Relaxed structures: WSeTe on WS2

In the stack, the two sheets are strained by up to about 3% to share a cell.

The stack (S38Se16Te16W35), relaxed in r2SCAN+rVV10:
105
Lattice="13.7566 0 0 6.8783 11.9136 0 0 0 24.2936" pbc="T T F"
S 11.947 0.21 6.994
S 6.517 0.836 6.994
S 1.087 1.462 6.994
S 9.412 2.091 6.993
S 3.983 2.717 6.993
S 12.308 3.344 6.994
S 6.878 3.971 6.993
S 15.205 4.598 6.993
S 9.774 5.226 6.993
S 4.344 5.852 6.994
S 12.67 6.48 6.994
S 7.24 7.106 6.993
S 15.567 7.733 6.994
S 10.136 8.36 6.993
S 18.463 8.987 6.993
S 13.033 9.615 6.994
S 7.602 10.241 6.994
S 15.929 10.869 6.992
S 10.499 11.496 6.993
W 0 0 8.564
W 8.326 0.627 8.563
W 2.897 1.254 8.562
W 11.222 1.882 8.563
W 5.793 2.508 8.563
W 14.118 3.134 8.563
W 8.689 3.763 8.563
W 3.258 4.39 8.562
W 11.585 5.016 8.563
W 6.153 5.643 8.563
W 14.481 6.27 8.564
W 9.051 6.897 8.562
W 17.377 7.525 8.564
W 11.946 8.152 8.563
W 6.517 8.778 8.563
W 14.842 9.405 8.563
W 9.412 10.034 8.563
W 17.74 10.66 8.562
W 12.309 11.287 8.564
S 11.945 0.212 10.133
S 6.516 0.834 10.135
S 1.089 1.462 10.132
S 9.411 2.09 10.133
S 3.983 2.719 10.129
S 12.308 3.342 10.137
S 6.878 3.972 10.135
S 15.203 4.596 10.13
S 9.778 5.226 10.131
S 4.342 5.854 10.135
S 12.67 6.481 10.135
S 7.24 7.103 10.132
S 15.568 7.733 10.135
S 10.134 8.361 10.129
S 18.466 8.988 10.135
S 13.032 9.614 10.136
S 7.601 10.24 10.135
S 15.929 10.867 10.127
S 10.499 11.497 10.136
Te 3.748 2.153 13.83
Te 7.189 2.156 13.826
Te 10.63 2.156 13.826
Te 14.064 2.158 13.828
Te 5.469 5.134 13.826
Te 8.905 5.134 13.829
Te 12.346 5.132 13.826
Te 15.789 5.136 13.829
Te 7.188 8.115 13.828
Te 10.63 8.111 13.83
Te 14.066 8.113 13.826
Te 17.505 8.111 13.826
Te 8.909 11.091 13.826
Te 12.347 11.091 13.825
Te 15.785 11.092 13.832
Te 19.226 11.088 13.827
W 0.31 0.17 15.679
W 3.749 0.169 15.68
W 7.187 0.171 15.68
W 10.628 0.17 15.68
W 2.029 3.149 15.68
W 5.469 3.148 15.679
W 8.908 3.148 15.679
W 12.347 3.149 15.68
W 3.75 6.127 15.68
W 7.188 6.127 15.68
W 10.627 6.126 15.68
W 14.066 6.127 15.679
W 5.468 9.105 15.68
W 8.908 9.106 15.68
W 12.348 9.106 15.68
W 15.786 9.105 15.68
Se 3.749 2.156 17.288
Se 7.188 2.156 17.288
Se 10.627 2.156 17.288
Se 14.067 2.156 17.288
Se 5.469 5.134 17.288
Se 8.908 5.134 17.288
Se 12.347 5.134 17.288
Se 15.786 5.134 17.288
Se 7.188 8.113 17.288
Se 10.627 8.112 17.288
Se 14.067 8.112 17.288
Se 17.506 8.113 17.288
Se 8.908 11.091 17.288
Se 12.347 11.091 17.288
Se 15.786 11.091 17.288
Se 19.225 11.091 17.288
